Relaxed crystal structures

Fe2O(PO4) (I41/amd), relaxed in r2SCAN:
{"group": "I4_1/amd", "origin": 2, "cell": {"a": 5.349, "c": 12.491}, "sites": [["Fe", "8c", 0, 0, 0], ["P", "4b", 0, 0.25, 0.375], ["O", "4a", 0, 0.75, 0.125], ["O", "16h", 0, 0.0113, 0.3073]]}

MnFeO(PO4) (C2/c), relaxed in r2SCAN:
{"group": "C2/c", "cell": {"a": 7.713, "b": 7.679, "c": 7.248, "beta": 122.38}, "sites": [["Fe", "4b", 0, 0.5, 0], ["Mn", "4c", 0.25, 0.25, 0], ["P", "4e", 0, 0.1298, 0.25], ["O", "4e", 0, 0.6183, 0.25], ["O", "8f", 0.1879, 0.0116, 0.3814], ["O", "8f", 0.041, 0.2483, 0.1062]]}

NiFeO(PO4) (C2/c), relaxed in r2SCAN:
{"group": "C2/c", "cell": {"a": 7.526, "b": 7.52, "c": 7.118, "beta": 120.77}, "sites": [["Fe", "4b", 0, 0.5, 0], ["Ni", "4c", 0.25, 0.25, 0], ["P", "4e", 0, 0.1209, 0.25], ["O", "4e", 0, 0.6106, 0.25], ["O", "8f", 0.1893, 0.0002, 0.3754], ["O", "8f", 0.0406, 0.2415, 0.1019]]}

MnFeO2(OH)2 (P21), relaxed in r2SCAN:
{"group": "P2_1", "cell": {"a": 4.462, "b": 5.064, "c": 5.876, "beta": 89.68}, "sites": [["Mn", "2a", 0.2278, 0, 0.8745], ["Fe", "2a", 0.2076, -0.0112, 0.3685], ["O", "2a", 0.5036, 0.3641, 0.8824], ["O", "2a", 1.0035, 0.6437, 0.885], ["O", "2a", 0.5058, 0.3574, 0.3698], ["O", "2a", 0.0024, 0.65, 0.3707], ["H", "2a", 0.3224, 0.4806, 0.8844], ["H", "2a", 0.3269, 0.4737, 0.3718]]}

FeOF (Pmn21), relaxed in PBEsol:
{"group": "Pmn2_1", "cell": {"a": 2.976, "b": 4.611, "c": 4.624}, "sites": [["Fe", "2a", 0, 0.2037, 0], ["F", "2a", 0, 0.5487, 0.3013], ["O", "2a", 0, 0.9473, 0.7039]]}

Fe(SO4)(OH) (C2/c), relaxed in PBEsol:
{"group": "C2/c", "cell": {"a": 7.448, "b": 7.136, "c": 7.315, "beta": 119.54}, "sites": [["Fe", "4b", 0, 0.5, 0], ["S", "4e", 0, 0.1152, 0.25], ["O", "4e", 0, 0.5923, 0.25], ["H", "4e", 0, 0.7305, 0.25], ["O", "8f", 0.182, -0.01, 0.3394], ["O", "8f", -0.0039, 0.2348, 0.0814]]}

Fe2O(PO4) (I41md), relaxed in r2SCAN:
{"group": "I4_1md", "cell": {"a": 5.347, "c": 12.504}, "sites": [["Fe", "8b", 0, 0.2408, 0], ["P", "4a", 0, 0, 0.3782], ["O", "4a", 0, 0, 0.8745], ["O", "8b", 0, 0.2378, 0.3096], ["O", "8b", 0, 0.2603, 0.695]]}
